Relaxed surfaces of Ge (C2/m)

Miller indices refer to the conventional cell with roughly a = 13.0 Å, b = 4.0 Å, c = 40.8 Å, beta = 95.2°. A slab's termination, or an adsorbate's site, needn't be the most stable one. Unless it was free, the lattice is the bulk crystal's, which may come from another functional.

A (001) slab (Ge46), relaxed in r2SCAN+rVV10:
46
Lattice="4.0018 0 0 -2.0009 6.4952 0 0 0 52.1448" pbc="T T F"
Ge 2.001 4.315 6.926
Ge 0 3.011 7.734
Ge 0 0.387 8.169
Ge 2.001 0.068 9.556
Ge 0 4.136 9.969
Ge 2.001 3.58 11.264
Ge 2.001 1.203 11.709
Ge 0 0.627 12.99
Ge 2.001 4.738 13.418
Ge 0 4.164 14.701
Ge 0 1.781 15.14
Ge 2.001 1.211 16.423
Ge 0 5.322 16.852
Ge 2.001 4.749 18.134
Ge 2.001 2.366 18.572
Ge 0 1.795 19.853
Ge 2.001 5.906 20.285
Ge 0 5.333 21.566
Ge 0 2.951 22.002
Ge 2.001 2.378 23.283
Ge 0 6.49 23.716
Ge 2.001 5.917 24.997
Ge 2.001 3.534 25.432
Ge 0 2.961 26.713
Ge 0 0.579 27.148
Ge 2.001 0.005 28.428
Ge 0 4.117 28.862
Ge 2.001 3.545 30.142
Ge 2.001 1.162 30.579
Ge 0 0.589 31.86
Ge 2.001 4.701 32.292
Ge 0 4.129 33.573
Ge 0 1.746 34.011
Ge 2.001 1.173 35.292
Ge 0 5.284 35.722
Ge 2.001 4.714 37.005
Ge 2.001 2.332 37.444
Ge 0 1.757 38.726
Ge 2.001 5.868 39.155
Ge 0 5.293 40.436
Ge 0 2.915 40.881
Ge 2.001 2.359 42.176
Ge 0 6.427 42.589
Ge 2.001 6.108 43.975
Ge 2.001 3.484 44.411
Ge 0 2.18 45.219

A (116) slab (Ge184), relaxed in r2SCAN+rVV10:
184
Lattice="6.7964 0 0 -3.4732 47.244 0 0 0 25.0695" pbc="T T F"
Ge 2.579 16.651 6.646
Ge -0.765 22.726 6.629
Ge 2.64 24.666 6.627
Ge 6.006 10.7 6.741
Ge 2.592 12.667 6.737
Ge 2.556 28.802 6.687
Ge 2.607 4.668 6.776
Ge -0.74 39.817 6.847
Ge 2.59 45.85 6.808
Ge 2.683 33.632 7.11
Ge 6.025 2.647 7.635
Ge 2.549 20.752 7.649
Ge -0.747 26.666 7.637
Ge 2.642 0.63 7.721
Ge 5.984 6.684 7.747
Ge -0.763 14.616 7.687
Ge -0.816 18.685 7.661
Ge 1.696 26.666 7.708
Ge 2.543 8.739 7.752
Ge 1.645 14.67 7.845
Ge 1.396 22.875 7.827
Ge 4.82 24.564 7.786
Ge 0.569 29.979 7.751
Ge 2.694 37.84 7.79
Ge 2.624 41.836 7.754
Ge -0.799 43.836 7.78
Ge 1.377 10.852 7.927
Ge 4.782 12.543 7.89
Ge 1.579 18.54 7.915
Ge 4.954 20.874 7.879
Ge -1.783 28.859 7.873
Ge 0.616 32.348 7.923
Ge -0.73 35.727 7.933
Ge 4.948 8.853 8.014
Ge 4.698 16.645 7.95
Ge 5.017 0.491 8.071
Ge 1.591 2.792 8.071
Ge 4.719 4.647 8.072
Ge 1.573 6.538 8.081
Ge -1.673 33.503 8.102
Ge 1.729 35.697 8.143
Ge 1.579 43.994 8.128
Ge -2.108 45.854 8.134
Ge -1.736 37.971 8.205
Ge 1.343 39.832 8.185
Ge -1.806 41.67 8.174
Ge 1.368 26.792 10.201
Ge 1.231 31.035 10.24
Ge 1.396 14.695 10.34
Ge 1.4 22.763 10.318
Ge 4.789 24.761 10.263
Ge -2.037 28.823 10.339
Ge 1.448 10.682 10.425
Ge 4.831 12.695 10.377
Ge 4.786 16.724 10.443
Ge 1.389 18.717 10.409
Ge 4.795 20.76 10.387
Ge -0.942 34.655 10.396
Ge 4.861 8.709 10.522
Ge 4.881 0.665 10.565
Ge 1.471 2.682 10.564
Ge 4.855 4.697 10.567
Ge 1.465 6.694 10.578
Ge 1.482 35.805 10.632
Ge 1.444 43.913 10.629
Ge -1.984 45.908 10.627
Ge -1.892 37.975 10.673
Ge 1.478 39.939 10.675
Ge -1.926 41.911 10.68
Ge 0.265 24.797 11.126
Ge 3.654 26.771 11.097
Ge 0.294 28.826 11.087
Ge 3.756 30.967 11.132
Ge 0.307 12.704 11.244
Ge 3.683 14.685 11.222
Ge 0.289 16.689 11.229
Ge 3.682 18.754 11.238
Ge 0.298 20.761 11.198
Ge 3.668 22.784 11.185
Ge -0.726 32.354 11.231
Ge 3.708 10.72 11.308
Ge 0.366 0.685 11.415
Ge 3.761 2.671 11.383
Ge 0.341 4.687 11.391
Ge 3.759 6.715 11.397
Ge 0.347 8.719 11.365
Ge 0.298 45.915 11.433
Ge 3.973 35.858 11.484
Ge 0.442 37.897 11.483
Ge 3.734 39.927 11.526
Ge 0.354 41.93 11.517
Ge -3.076 43.905 11.482
Ge 0.222 28.737 13.544
Ge 3.658 22.749 13.637
Ge 0.236 24.759 13.588
Ge 3.602 26.734 13.553
Ge 3.514 30.767 13.586
Ge -0.017 32.806 13.586
Ge 0.285 12.701 13.705
Ge 3.67 14.704 13.673
Ge 0.292 16.733 13.678
Ge 3.668 18.749 13.687
Ge 0.267 20.735 13.654
Ge 3.747 2.665 13.832
Ge 0.343 4.73 13.84
Ge 3.746 6.735 13.848
Ge 0.326 8.716 13.826
Ge 3.721 10.7 13.762
Ge -2.114 36.31 13.838
Ge 0.334 0.659 13.871
Ge 0.2 37.697 13.938
Ge -3.105 43.867 13.943
Ge 0.288 45.88 13.885
Ge 3.662 39.838 13.983
Ge 0.302 41.893 13.973
Ge -0.856 22.756 14.442
Ge 2.512 24.751 14.44
Ge -0.914 26.753 14.389
Ge 2.478 28.725 14.394
Ge -0.948 30.689 14.396
Ge 2.474 32.859 14.437
Ge 2.568 12.711 14.547
Ge -0.832 14.726 14.491
Ge 2.574 16.722 14.503
Ge -0.838 18.737 14.505
Ge 2.548 20.755 14.505
Ge 2.643 4.695 14.627
Ge 5.981 10.738 14.644
Ge 2.635 0.66 14.683
Ge 6.04 2.703 14.66
Ge 6.033 6.725 14.729
Ge 2.599 8.725 14.692
Ge -1.899 34.009 14.674
Ge -0.804 39.841 14.731
Ge 2.725 37.629 14.829
Ge -0.833 43.903 14.806
Ge 2.556 45.901 14.751
Ge 2.588 41.872 14.868
Ge -0.732 22.81 16.936
Ge 2.377 24.67 16.941
Ge -1.035 26.994 16.895
Ge 2.613 28.832 16.884
Ge -1.104 30.693 16.865
Ge 2.227 32.967 16.927
Ge -0.941 14.882 16.988
Ge 2.71 16.773 16.997
Ge -0.958 18.628 16.999
Ge 2.412 20.929 16.999
Ge -1.167 35.161 16.968
Ge 2.731 4.775 17.119
Ge -0.744 10.568 17.142
Ge 2.481 12.567 17.055
Ge -2.111 32.937 17.136
Ge 3.34 36.315 17.147
Ge 2.475 0.546 17.191
Ge 5.85 2.88 17.154
Ge 5.784 6.75 17.225
Ge 2.647 8.877 17.179
Ge -1.058 39.805 17.197
Ge 2.56 45.789 17.243
Ge 4.886 12.681 17.317
Ge 1.446 14.736 17.322
Ge 4.787 20.79 17.349
Ge 4.755 24.828 17.29
Ge 1.332 26.828 17.315
Ge 1.262 30.824 17.279
Ge 3.387 38.685 17.319
Ge -0.864 44.1 17.283
Ge 4.881 0.668 17.42
Ge 1.448 2.735 17.408
Ge 1.396 6.803 17.382
Ge 1.404 18.773 17.435
Ge -2.094 41.998 17.432
Ge 2.259 41.998 17.362
Ge 1.273 35.032 17.96
Ge -2.1 28.847 18.222
Ge 4.837 8.753 18.332
Ge 1.424 10.72 18.329
Ge 4.822 16.752 18.294
Ge 1.366 22.814 18.262
Ge 4.85 4.769 18.424
Ge 1.4 39.862 18.382
Ge 1.316 43.998 18.443
Ge -2.076 45.938 18.441

A (311) slab (Ge184), relaxed in r2SCAN+rVV10:
184
Lattice="8.8442 0 0 0.0472 41.031 0 0 0 25.7675" pbc="T T F"
Ge 8.59 34.101 6.921
Ge 0.375 1.506 7.258
Ge 5.263 4.725 7.287
Ge 2.076 32.919 7.348
Ge 7.538 19.013 7.432
Ge 4.446 38.912 7.379
Ge 6.466 14.578 7.453
Ge 7.882 28.69 7.546
Ge 8.56 10.998 7.631
Ge 2.169 15.444 7.893
Ge 8.476 36.347 7.889
Ge 7.63 3.609 8.003
Ge 6.36 12.203 7.986
Ge 0.821 17.571 8.098
Ge 2.875 25.112 8.077
Ge 6.963 38.322 8.228
Ge 5.222 6.962 8.325
Ge 3.485 8.776 8.335
Ge 4.281 0.11 8.412
Ge 1.057 13.077 8.532
Ge 3.253 34.635 8.517
Ge 6.893 30.698 8.633
Ge 4.576 15.756 8.651
Ge 6.085 24.23 8.679
Ge 8.278 40.457 8.697
Ge 2.499 1.87 8.758
Ge 2.739 27.432 8.784
Ge 7.239 33.183 8.787
Ge 8.761 5.502 8.998
Ge 6.837 26.668 8.967
Ge 1.843 36.563 8.987
Ge 5.726 18.015 9.063
Ge 1.003 29.281 9.076
Ge 3.738 4.062 9.21
Ge 4.615 10.919 9.175
Ge 8.608 20.649 9.161
Ge 1.983 19.505 9.255
Ge 8.28 23.121 9.296
Ge 7.33 7.427 9.426
Ge 7.968 14.258 9.467
Ge 1.878 31.637 9.51
Ge 2.993 38.691 9.564
Ge 5.431 34.658 9.725
Ge 6.311 0.489 9.771
Ge 8.206 9.736 9.874
Ge 4.862 27.709 10.021
Ge 2.894 12.483 10.077
Ge 1.316 24.733 10.059
Ge 2.028 5.599 10.174
Ge 0.071 16.395 10.16
Ge 4.241 19.659 10.203
Ge 7.149 2.732 10.275
Ge 6.407 36.912 10.303
Ge 5.431 30.039 10.425
Ge 1.037 39.923 10.491
Ge 2.851 7.9 10.604
Ge 0.101 32.991 10.589
Ge 3.747 14.68 10.732
Ge 8.346 26.285 10.875
Ge 1.907 1.068 11
Ge 6.324 10.867 10.986
Ge 7.171 17.798 11.043
Ge 1.037 35.268 11.035
Ge 5.336 4.075 11.094
Ge 5.712 23.601 11.181
Ge 3.651 31.491 11.233
Ge 0.309 28.501 11.294
Ge 4.597 38.242 11.338
Ge 6.317 6.318 11.501
Ge 7.219 13.093 11.488
Ge 7.912 20.115 11.492
Ge 1.072 9.306 11.589
Ge 1.95 16.088 11.641
Ge 3.286 24.405 11.692
Ge 5.668 21.189 11.767
Ge 4.591 33.669 11.833
Ge 5.52 40.452 11.797
Ge 0.12 2.476 11.862
Ge 2.655 18.431 11.896
Ge 3.89 26.761 12.062
Ge 7.254 29.856 12.095
Ge 8.102 36.614 12.078
Ge 1.985 11.502 12.152
Ge 1.009 4.7 12.277
Ge 4.533 7.733 12.389
Ge 5.438 14.457 12.444
Ge 0.185 38.843 12.548
Ge 3.689 0.852 12.618
Ge 7.233 25.056 12.686
Ge 8.064 32.08 12.686
Ge 2.81 35.067 12.719
Ge 2.114 28.254 12.847
Ge 6.149 16.712 12.92
Ge 5.453 9.898 13.049
Ge 4.526 3.083 13.149
Ge 0.199 12.885 13.081
Ge 1.03 19.909 13.082
Ge 8.077 6.123 13.22
Ge 2.825 30.509 13.323
Ge 3.729 37.232 13.379
Ge 7.254 40.265 13.49
Ge 6.278 33.463 13.616
Ge 0.16 8.351 13.689
Ge 1.009 15.109 13.672
Ge 4.372 18.204 13.705
Ge 8.096 1.458 13.905
Ge 3.671 11.296 13.935
Ge 5.607 26.535 13.872
Ge 2.743 4.513 13.97
Ge 2.594 23.777 14
Ge 4.977 20.56 14.075
Ge 6.313 28.878 14.127
Ge 7.191 35.659 14.178
Ge 0.351 24.851 14.276
Ge 1.044 31.873 14.28
Ge 1.946 38.647 14.267
Ge 3.666 6.724 14.429
Ge 4.612 13.474 14.535
Ge 7.954 16.465 14.473
Ge 2.551 21.364 14.587
Ge 7.226 9.697 14.732
Ge 1.092 27.167 14.724
Ge 2.927 40.89 14.674
Ge 6.308 2.866 14.767
Ge 1.939 34.098 14.782
Ge 8.761 18.681 14.893
Ge 4.515 30.285 15.036
Ge 8.162 11.974 15.178
Ge 5.412 37.065 15.163
Ge 7.226 5.042 15.277
Ge 2.832 14.926 15.343
Ge 1.066 1.203 15.493
Ge 1.856 8.054 15.464
Ge 4.022 25.306 15.565
Ge 8.192 28.57 15.607
Ge 6.235 39.367 15.593
Ge 3.401 17.256 15.746
Ge 6.947 20.232 15.708
Ge 5.369 32.482 15.691
Ge 0.056 35.229 15.894
Ge 1.905 3.445 15.996
Ge 2.831 10.307 16.043
Ge 5.27 6.274 16.204
Ge 6.385 13.329 16.258
Ge 0.295 30.707 16.301
Ge 0.933 37.538 16.342
Ge 8.826 21.844 16.472
Ge 6.28 25.46 16.513
Ge 8.499 24.316 16.606
Ge 3.647 34.046 16.592
Ge 4.525 40.903 16.557
Ge 7.26 15.684 16.691
Ge 2.537 26.951 16.705
Ge 6.42 8.402 16.781
Ge 1.426 18.298 16.801
Ge 8.346 39.463 16.769
Ge 5.716 2.065 17.01
Ge 1.023 11.782 16.98
Ge 5.524 17.533 16.984
Ge 8.829 4.508 17.071
Ge 1.37 14.268 17.134
Ge 2.178 20.735 17.089
Ge 3.686 29.21 17.116
Ge 7.206 31.889 17.236
Ge 5.01 10.33 17.25
Ge 3.934 3.824 17.356
Ge 4.778 36.189 17.433
Ge 3.041 38.003 17.442
Ge 1.299 6.644 17.54
Ge 5.388 19.853 17.691
Ge 7.442 27.394 17.67
Ge 0.586 0.326 17.764
Ge 1.902 32.762 17.781
Ge 8.631 8.618 17.879
Ge 6.093 29.522 17.875
Ge 8.547 33.968 18.136
Ge 0.38 16.275 18.222
Ge 0.725 25.952 18.336
Ge 1.797 30.387 18.314
Ge 3.816 6.053 18.389
Ge 6.187 12.046 18.42
Ge 7.841 2.429 18.509
Ge 3 40.24 18.48
Ge 8.517 10.865 18.847

A (51-5) slab (Ge230), relaxed in r2SCAN+rVV10 with the first 92 atoms held:
230
Lattice="11.9281 0 0 -5.0247 41.3917 0 0 0 24.2484" pbc="T T F"
Ge 0.956 20.884 10.105
Ge -1.445 21.653 10.229
Ge 5.653 22.076 10.217
Ge 0.472 25.287 10.185
Ge 2.463 28.765 10.229
Ge 4.458 32.244 10.278
Ge 6.453 35.723 10.327
Ge 3.539 1.293 10.427
Ge 7.743 25.657 10.435
Ge -3.481 39.204 10.377
Ge 5.534 4.773 10.477
Ge 7.529 8.253 10.526
Ge -2.193 29.145 10.482
Ge -0.197 32.631 10.533
Ge 9.522 11.73 10.574
Ge -0.396 15.212 10.646
Ge 1.798 36.114 10.584
Ge 3.793 39.597 10.635
Ge 10.813 1.689 10.686
Ge 0.88 5.172 10.736
Ge 2.875 8.657 10.788
Ge 4.871 12.144 10.84
Ge 6.855 15.645 10.876
Ge 3.766 23.302 11.231
Ge 5.749 26.803 11.267
Ge 7.745 30.29 11.32
Ge -2.188 33.775 11.371
Ge -0.192 37.258 11.422
Ge 8.823 2.833 11.523
Ge -0.911 23.735 11.461
Ge 1.098 27.217 11.534
Ge 1.803 40.741 11.473
Ge 10.818 6.316 11.575
Ge 0.885 9.802 11.626
Ge 3.092 30.694 11.581
Ge 5.087 34.174 11.631
Ge 2.877 13.29 11.673
Ge 7.081 37.654 11.681
Ge -2.852 41.135 11.731
Ge 4.168 3.223 11.78
Ge 6.163 6.703 11.83
Ge 8.157 10.182 11.879
Ge 10.149 13.66 11.923
Ge 4.967 16.871 11.891
Ge 0.137 17.294 11.879
Ge 9.665 18.063 12.002
Ge -2.401 20.477 12.246
Ge -2.885 24.88 12.326
Ge 7.127 21.245 12.369
Ge 2.297 21.669 12.357
Ge -0.893 28.357 12.369
Ge 1.101 31.836 12.418
Ge 3.096 35.316 12.468
Ge 5.091 38.797 12.518
Ge 0.182 0.886 12.568
Ge 2.177 4.366 12.618
Ge 4.387 25.25 12.575
Ge 6.379 28.737 12.622
Ge 4.172 7.845 12.667
Ge 6.166 11.322 12.714
Ge -3.554 32.223 12.674
Ge -1.559 35.707 12.725
Ge 7.456 1.281 12.826
Ge 8.175 14.805 12.787
Ge 0.437 39.19 12.776
Ge 9.451 4.764 12.877
Ge -0.481 8.249 12.929
Ge 1.515 11.736 12.981
Ge 3.498 15.237 13.017
Ge 0.409 22.895 13.372
Ge 2.393 26.396 13.408
Ge 4.389 29.883 13.461
Ge 6.384 33.368 13.512
Ge 7.66 23.327 13.602
Ge -3.549 36.851 13.563
Ge -1.554 40.334 13.613
Ge 5.466 2.425 13.664
Ge 7.461 5.909 13.715
Ge -2.258 26.81 13.675
Ge -0.265 30.287 13.722
Ge 9.457 9.395 13.767
Ge -0.479 12.882 13.814
Ge 1.73 33.766 13.771
Ge 3.725 37.246 13.821
Ge 0.811 2.816 13.921
Ge 5.72 40.727 13.871
Ge 2.806 6.296 13.971
Ge 4.801 9.775 14.02
Ge 1.611 16.463 14.032
Ge 8.709 16.887 14.02
Ge 6.792 13.252 14.063
Ge 6.308 17.655 14.143
Ge 3.145 30.732 6.846
Ge 7.145 37.714 6.944
Ge -0.689 23.583 6.951
Ge 5.243 23.953 6.967
Ge -2.701 31.108 7.028
Ge 4.237 3.31 7.053
Ge 8.337 10.277 7.136
Ge 1.301 38.079 7.126
Ge 10.316 3.655 7.243
Ge 0.965 8.244 7.462
Ge 1.274 27.171 7.599
Ge 0.542 17.582 7.699
Ge 3.916 21.862 7.746
Ge 7.775 29.119 7.695
Ge 5.236 34.184 7.701
Ge -0.145 36.09 7.808
Ge -2.697 41.163 7.814
Ge 8.874 1.662 7.913
Ge 6.327 6.701 7.911
Ge 5.326 29.445 7.93
Ge 2.029 10.416 8.05
Ge 6.753 18.119 8.014
Ge 3.568 25.781 7.963
Ge -2.599 36.415 8.023
Ge 6.421 1.992 8.125
Ge 10.205 13.832 8.085
Ge 1.476 22.286 8.112
Ge -0.799 25.896 8.134
Ge 7.497 32.822 8.063
Ge 10.517 8.935 8.224
Ge 1.268 29.613 8.213
Ge 3.185 32.892 8.222
Ge -0.435 39.784 8.17
Ge 8.598 5.363 8.293
Ge 5.009 16.038 8.251
Ge 5.265 36.607 8.309
Ge -4.744 39.868 8.323
Ge 2.36 2.195 8.413
Ge 4.243 5.457 8.446
Ge 0.552 12.454 8.361
Ge 2.539 16.112 8.441
Ge 6.443 9.127 8.464
Ge -2.53 22.957 8.5
Ge 8.221 12.45 8.572
Ge -1.48 16.212 8.651
Ge 5.094 19.916 8.901
Ge 6.989 23.749 8.939
Ge -2.887 27.259 8.981
Ge -0.981 30.741 9.005
Ge 1.117 34.237 9.093
Ge 3.01 37.716 9.111
Ge 0.098 3.291 9.218
Ge 5.109 41.203 9.195
Ge 2.16 6.812 9.28
Ge 4.23 10.211 9.342
Ge 6.125 13.827 9.378
Ge 2.435 24.156 9.395
Ge 4.457 27.621 9.359
Ge 6.425 31.114 9.458
Ge -3.476 34.606 9.465
Ge 5.541 0.181 9.566
Ge -1.514 38.079 9.561
Ge 7.504 3.653 9.665
Ge 9.553 7.172 9.668
Ge -0.435 10.598 9.753
Ge 1.645 14.174 9.777
Ge 8.413 17.296 9.851
Ge 1.201 18.438 9.993
Ge 3.717 18.087 10.058
Ge 3.547 20.452 14.19
Ge 6.063 20.102 14.256
Ge -1.149 21.244 14.398
Ge 5.619 24.365 14.471
Ge 7.698 27.942 14.496
Ge -2.289 31.367 14.581
Ge -0.24 34.886 14.584
Ge 8.778 0.46 14.687
Ge 1.723 38.358 14.683
Ge 10.74 3.934 14.783
Ge 0.838 7.426 14.79
Ge 2.807 10.919 14.89
Ge 4.829 14.383 14.854
Ge 1.139 24.712 14.87
Ge 3.034 28.328 14.907
Ge 5.104 31.728 14.969
Ge 7.165 35.249 15.03
Ge 4.254 0.823 15.137
Ge -2.87 38.728 15.053
Ge 6.147 4.302 15.155
Ge 8.245 7.798 15.243
Ge 10.151 11.281 15.267
Ge 0.275 14.791 15.309
Ge 2.17 18.624 15.348
Ge 8.744 22.328 15.598
Ge 9.794 15.583 15.749
Ge -0.957 26.089 15.677
Ge 4.725 22.428 15.807
Ge 0.82 29.412 15.784
Ge 3.021 33.083 15.802
Ge 4.904 36.344 15.835
Ge 1.999 1.933 15.939
Ge 6.712 26.085 15.888
Ge 6.983 40.063 15.926
Ge 4.079 5.648 16.026
Ge 5.996 8.927 16.035
Ge 2.255 22.502 15.997
Ge -3.253 29.604 16.025
Ge -1.334 33.176 15.955
Ge 8.063 12.643 16.114
Ge 5.788 16.253 16.137
Ge 0.843 36.547 16.124
Ge 2.674 40.147 16.078
Ge 9.863 2.125 16.225
Ge -0.233 5.718 16.185
Ge 0.511 20.421 16.235
Ge -2.941 24.707 16.164
Ge 5.235 28.124 16.198
Ge 1.938 9.094 16.318
Ge 3.696 12.759 16.285
Ge 0.937 31.839 16.337
Ge -1.61 36.877 16.336
Ge 7.409 2.449 16.441
Ge 4.936 38.768 16.434
Ge 2.028 4.356 16.547
Ge 3.348 16.677 16.502
Ge 6.722 20.957 16.549
Ge -0.511 9.42 16.553
Ge 5.99 11.369 16.65
Ge 6.298 30.296 16.786
Ge -3.052 34.884 17.005
Ge 5.963 0.461 17.123
Ge -1.073 28.263 17.112
Ge 9.965 7.432 17.221
Ge 3.027 35.229 17.196
Ge 0.119 0.825 17.304
Ge 2.021 14.586 17.282
Ge 7.953 14.957 17.298
Ge 4.119 7.807 17.402

A (201) slab (Ge92), relaxed in r2SCAN+rVV10 with the first 32 atoms held:
92
Lattice="4.0018 0 0 2.0009 41.9356 0 0 0 26.5398" pbc="T T F"
Ge 4.002 5.107 11.105
Ge 4.002 14.428 11.086
Ge 2.001 8.579 11.381
Ge 4.002 22.602 11.622
Ge 4.002 12.05 11.662
Ge 2.001 15.686 11.799
Ge 2.001 26.081 11.873
Ge 4.002 20.156 12.015
Ge 4.002 29.543 12.149
Ge 2.001 33.008 12.423
Ge 2.001 23.716 12.462
Ge 4.002 27.178 12.742
Ge 4.002 36.475 12.698
Ge 2.001 30.642 13.017
Ge 2.001 39.941 12.973
Ge 2.001 1.472 13.248
Ge 4.002 34.108 13.292
Ge 4.002 4.938 13.523
Ge 2.001 37.575 13.567
Ge 2.001 8.403 13.798
Ge 4.002 41.041 13.842
Ge 4.002 2.572 14.116
Ge 4.002 11.864 14.078
Ge 2.001 6.037 14.391
Ge 2.001 15.425 14.525
Ge 4.002 9.5 14.667
Ge 4.002 19.895 14.741
Ge 2.001 12.979 14.918
Ge 2.001 23.53 14.878
Ge 4.002 27.002 15.159
Ge 2.001 30.474 15.435
Ge 2.001 21.152 15.454
Ge 2.001 6.054 6.696
Ge 4.002 40.288 7.03
Ge 2.001 41.759 7.432
Ge 4.002 2.251 7.538
Ge 2.001 3.721 7.789
Ge 4.002 9.451 7.757
Ge 4.002 6.99 7.886
Ge 4.002 25.156 8.09
Ge 2.001 13.219 8.155
Ge 2.001 10.755 8.323
Ge 4.002 17.089 8.315
Ge 4.002 14.549 8.577
Ge 4.002 32.192 8.662
Ge 2.001 21.442 9.051
Ge 4.002 22.864 9.127
Ge 2.001 28.454 9.325
Ge 2.001 26.013 9.353
Ge 4.002 39.294 9.424
Ge 4.002 29.853 9.65
Ge 2.001 35.495 9.762
Ge 4.002 0.658 9.883
Ge 2.001 17.29 9.856
Ge 2.001 33.034 9.936
Ge 4.002 36.847 10.137
Ge 2.001 3.994 10.233
Ge 4.002 7.516 10.403
Ge 2.001 40.186 10.542
Ge 2.001 19.567 10.73
Ge 2.001 10.943 10.815
Ge 2.001 1.65 10.854
Ge 4.002 24.638 15.725
Ge 4.002 33.931 15.686
Ge 4.002 16.013 15.81
Ge 2.001 37.33 15.998
Ge 2.001 28.065 16.137
Ge 4.002 31.587 16.307
Ge 4.002 40.669 16.403
Ge 4.002 2.546 16.604
Ge 4.002 18.291 16.684
Ge 2.001 34.922 16.656
Ge 4.002 0.085 16.778
Ge 2.001 5.727 16.889
Ge 4.002 38.222 17.116
Ge 4.002 7.126 17.215
Ge 4.002 9.568 17.187
Ge 2.001 12.716 17.413
Ge 4.002 14.139 17.489
Ge 2.001 3.389 17.878
Ge 2.001 21.032 17.963
Ge 2.001 18.492 18.225
Ge 4.002 24.825 18.217
Ge 2.001 10.425 18.45
Ge 4.002 22.362 18.385
Ge 2.001 28.591 18.654
Ge 2.001 26.129 18.783
Ge 4.002 31.859 18.751
Ge 2.001 33.329 19.002
Ge 2.001 35.757 19.108
Ge 4.002 37.228 19.51
Ge 4.002 29.527 19.843

A (11-2) slab (Ge138), relaxed in r2SCAN+rVV10:
138
Lattice="6.7964 0 0 -0.8441 41.1845 0 0 0 25.2128" pbc="T T F"
Ge 0.355 12.677 6.823
Ge 3.296 33.603 7.059
Ge 1.195 38.872 7.171
Ge 6.671 2.841 7.264
Ge 0.103 29.389 7.562
Ge -0.037 10.205 7.786
Ge 2.514 13.218 7.841
Ge 4.06 15.257 7.797
Ge 2.831 24.326 7.79
Ge 4.819 8.588 8.004
Ge 5.211 34.902 8.036
Ge 4.58 18.114 8.151
Ge 0.964 34.802 8.178
Ge 3.099 40.157 8.167
Ge 1.782 4.111 8.257
Ge 5.683 40.056 8.336
Ge 4.384 4.055 8.433
Ge 2.232 9.179 8.54
Ge 6.255 14.267 8.635
Ge 2.292 29.822 8.584
Ge 2.751 19.665 8.749
Ge 4.994 24.992 8.674
Ge -0.306 26.994 8.783
Ge 3.806 31.811 8.805
Ge 0.294 18.64 8.867
Ge 1.774 37.082 8.923
Ge 0.543 1.146 9.093
Ge 5.225 6.319 9.2
Ge 2.939 22.148 9.23
Ge 3.059 11.329 9.335
Ge 0.702 16.293 9.393
Ge -0.616 31.102 9.404
Ge 1.851 25.97 9.5
Ge 4.131 36.566 9.539
Ge 2.894 0.612 9.728
Ge 0.751 5.723 9.846
Ge 5.345 10.671 9.934
Ge 3.033 15.904 9.994
Ge 5.275 23.012 10.148
Ge 2.957 28.069 10.131
Ge 0.509 33.254 10.091
Ge 5.308 38.589 10.31
Ge 4.073 2.654 10.482
Ge 1.927 7.756 10.541
Ge 6.378 12.806 10.603
Ge 3.898 18.169 10.743
Ge 0.959 22.391 10.837
Ge 5.238 27.634 10.819
Ge 2.811 32.801 10.838
Ge 0.788 38 10.974
Ge 6.331 2.016 11.152
Ge 1.858 12.277 11.249
Ge 4.16 7.104 11.262
Ge -0.269 17.754 11.357
Ge 3.971 34.912 11.412
Ge 1.759 24.593 11.503
Ge -0.569 29.755 11.461
Ge 1.897 40.118 11.59
Ge 0.644 4.125 11.769
Ge 2.95 14.344 11.841
Ge 5.269 9.176 11.86
Ge 1.745 29.189 12.011
Ge -0.538 34.353 12.023
Ge 4.086 24.06 12.121
Ge 4.175 39.572 12.23
Ge 1.942 18.786 12.333
Ge 2.927 3.605 12.423
Ge 0.767 8.716 12.481
Ge 5.211 13.822 12.477
Ge 5.181 26.147 12.735
Ge 2.829 31.254 12.732
Ge 0.669 36.365 12.789
Ge 1.654 21.183 12.88
Ge 6.218 0.397 12.983
Ge 6.306 15.91 13.092
Ge 4.134 5.616 13.19
Ge 1.851 10.78 13.201
Ge 0.646 25.626 13.372
Ge 5.123 30.794 13.353
Ge 2.952 35.845 13.444
Ge 0.855 41.036 13.623
Ge 1.837 15.377 13.709
Ge 6.421 5.058 13.801
Ge 4.164 10.215 13.751
Ge 3.865 22.215 13.856
Ge 1.737 27.693 13.964
Ge -0.564 32.865 13.95
Ge 4.061 37.953 14.061
Ge 2.808 1.97 14.239
Ge 0.785 7.168 14.374
Ge 5.154 12.335 14.394
Ge 2.637 17.578 14.376
Ge -0.303 21.8 14.469
Ge 4.015 27.163 14.609
Ge 1.669 32.214 14.672
Ge -0.477 37.315 14.731
Ge 5.084 1.38 14.903
Ge 3.087 6.716 15.122
Ge 0.639 11.901 15.082
Ge 5.117 16.958 15.065
Ge 0.563 24.065 15.219
Ge 5.047 29.299 15.279
Ge 2.845 34.247 15.367
Ge 0.702 39.358 15.485
Ge 6.261 3.403 15.674
Ge 1.745 13.999 15.713
Ge 4.212 8.868 15.809
Ge 2.894 23.677 15.82
Ge 0.537 28.64 15.877
Ge 0.657 17.821 15.983
Ge 5.167 33.65 16.013
Ge 3.053 38.823 16.12
Ge 1.822 2.888 16.29
Ge 3.302 21.33 16.346
Ge 6.587 8.159 16.408
Ge 3.902 12.975 16.43
Ge 5.399 14.977 16.538
Ge 0.845 20.305 16.463
Ge 1.304 10.147 16.628
Ge 4.137 25.703 16.578
Ge 1.364 30.79 16.673
Ge 6.008 35.914 16.779
Ge 3.865 41.098 16.877
Ge 2.632 5.168 17.034
Ge 1.814 35.859 16.956
Ge -0.347 40.997 17.046
Ge 5.812 21.856 17.062
Ge 5.181 5.068 17.177
Ge 5.574 31.382 17.209
Ge 0.765 15.643 17.422
Ge -0.464 24.713 17.416
Ge 1.082 26.752 17.371
Ge 3.633 29.765 17.426
Ge 3.493 10.58 17.65
Ge 3.721 37.129 17.949
Ge 2.401 1.098 18.042
Ge 0.3 6.367 18.153
Ge 3.241 27.292 18.39
